Relaxed surfaces of BaV4O8 (C2/m)

Miller indices refer to the conventional cell with roughly a = 10.1 Å, b = 6.1 Å, c = 8.1 Å, beta = 127.9°. A slab's termination, or an adsorbate's site, needn't be the most stable one. Unless it was free, the lattice is the bulk crystal's, which may come from another functional.

A (001) slab with OH added as an adsorbate (4 Ba, 1 H, 33 O and 16 V atoms, net moment 23 μB), relaxed in r2SCAN with the first 35 atoms held:
54
Lattice="5.7826 0 0 -0.1325 10.0911 0 0 0 28.508" pbc="T T F"
Ba 0.38 0.303 7.113
O 0.227 3.372 8.689
O 1.56 6.003 8.725
O 3.079 3.459 8.78
O 4.432 6.012 8.835
O 3.105 8.629 8.755
O 0.167 8.652 8.847
O 4.622 0.892 8.902
O 1.641 0.936 9.019
V 1.664 7.667 9.649
V 4.599 2.706 9.666
V 0.121 5.126 9.733
V 2.948 5.122 9.74
V 4.422 7.673 9.799
V 1.66 2.709 9.926
V 3.172 0.098 10.003
V 0.174 0.067 10.227
O 0.155 6.865 10.718
O 3.167 1.838 10.85
O 4.468 4.313 10.782
O 2.977 6.818 10.811
O 0.15 1.855 10.945
O 1.557 4.333 10.889
O 1.624 9.287 10.958
O 4.483 9.27 11.077
Ba 4.482 2.81 13.029
Ba 1.473 7.46 12.979
O 1.472 1 14.932
O 4.332 0.983 15.05
O 4.399 5.937 15.119
O 0.023 8.415 15.063
O 2.978 3.452 15.197
O 1.487 5.957 15.226
O 2.788 8.432 15.158
O 0.018 3.405 15.29
V 0.124 0.095 15.842
V 2.91 0.071 16.002
V 4.335 7.608 16.117
V 1.506 2.607 16.179
V 2.983 5.136 16.234
V 0.008 5.164 16.267
V 4.345 2.561 16.402
V 1.405 7.579 16.367
O 4.33 9.342 16.954
O 1.478 4.285 17.138
O 1.341 9.364 17.075
O 0.013 1.633 17.163
O 2.861 1.679 17.178
O 4.378 4.26 17.25
O 2.927 6.832 17.202
O -0.015 6.87 17.295
Ba -0.09 9.989 19.279
O 1.956 9.867 20.468
H 2.27 9.646 21.348

A (001) slab (4 Ba, 32 O and 16 V atoms, net moment 24 μB), relaxed in r2SCAN with the first 35 atoms held:
52
Lattice="5.7826 0 0 -0.1325 10.0911 0 0 0 28.508" pbc="T T F"
Ba 0.38 0.303 7.113
O 0.227 3.372 8.689
O 1.56 6.003 8.725
O 3.079 3.459 8.78
O 4.432 6.012 8.835
O 3.105 8.629 8.755
O 0.167 8.652 8.847
O 4.622 0.892 8.902
O 1.641 0.936 9.019
V 1.664 7.667 9.649
V 4.599 2.706 9.666
V 0.121 5.126 9.733
V 2.948 5.122 9.74
V 4.422 7.673 9.799
V 1.66 2.709 9.926
V 3.172 0.098 10.003
V 0.174 0.067 10.227
O 0.155 6.865 10.718
O 3.167 1.838 10.85
O 4.468 4.313 10.782
O 2.977 6.818 10.811
O 0.15 1.855 10.945
O 1.557 4.333 10.889
O 1.624 9.287 10.958
O 4.483 9.27 11.077
Ba 4.482 2.81 13.029
Ba 1.473 7.46 12.979
O 1.472 1 14.932
O 4.332 0.983 15.05
O 4.399 5.937 15.119
O 0.023 8.415 15.063
O 2.978 3.452 15.197
O 1.487 5.957 15.226
O 2.788 8.432 15.158
O 0.018 3.405 15.29
V 0.132 0.112 15.781
V 2.915 0.081 16.005
V 4.294 7.562 16.082
V 1.534 2.598 16.209
V 0.052 5.144 16.274
V 3.008 5.149 16.27
V 1.353 7.565 16.342
V 4.29 2.604 16.358
O 4.313 9.335 16.989
O 1.332 9.377 17.107
O 0.004 1.62 17.159
O 1.524 4.26 17.172
O 2.876 6.811 17.227
O 2.851 1.641 17.254
O 4.394 4.267 17.283
O -0.055 6.897 17.318
Ba 5.574 9.976 18.894

A (001) slab (4 Ba, 32 O and 16 V atoms, net moment 24 μB), relaxed in HSE06+D4 with the first 35 atoms held:
52
Lattice="5.7826 0 0 -0.1325 10.0911 0 0 0 28.508" pbc="T T F"
Ba 0.38 0.303 7.113
O 0.227 3.372 8.689
O 1.56 6.003 8.725
O 3.079 3.459 8.78
O 4.432 6.012 8.835
O 3.105 8.629 8.755
O 0.167 8.652 8.847
O 4.622 0.892 8.902
O 1.641 0.936 9.019
V 1.664 7.667 9.649
V 4.599 2.706 9.666
V 0.121 5.126 9.733
V 2.948 5.122 9.74
V 4.422 7.673 9.799
V 1.66 2.709 9.926
V 3.172 0.098 10.003
V 0.174 0.067 10.227
O 0.155 6.865 10.718
O 3.167 1.838 10.85
O 4.468 4.313 10.782
O 2.977 6.818 10.811
O 0.15 1.855 10.945
O 1.557 4.333 10.889
O 1.624 9.287 10.958
O 4.483 9.27 11.077
Ba 4.482 2.81 13.029
Ba 1.473 7.46 12.979
O 1.472 1 14.932
O 4.332 0.983 15.05
O 4.399 5.937 15.119
O 0.023 8.415 15.063
O 2.978 3.452 15.197
O 1.487 5.957 15.226
O 2.788 8.432 15.158
O 0.018 3.405 15.29
V 0.164 0.136 15.754
V 2.942 0.074 16.014
V 4.28 7.645 16.083
V 1.542 2.686 16.174
V 3.031 5.2 16.196
V 0.057 5.121 16.28
V 1.355 7.561 16.313
V 4.332 2.595 16.374
O 4.364 9.385 17.019
O 0.07 1.604 17.137
O 1.314 9.366 17.061
O 2.76 1.693 17.164
O 1.587 4.27 17.153
O 4.359 4.317 17.242
O 2.84 6.793 17.205
O 0.004 6.942 17.26
Ba -0.11 10.018 18.876
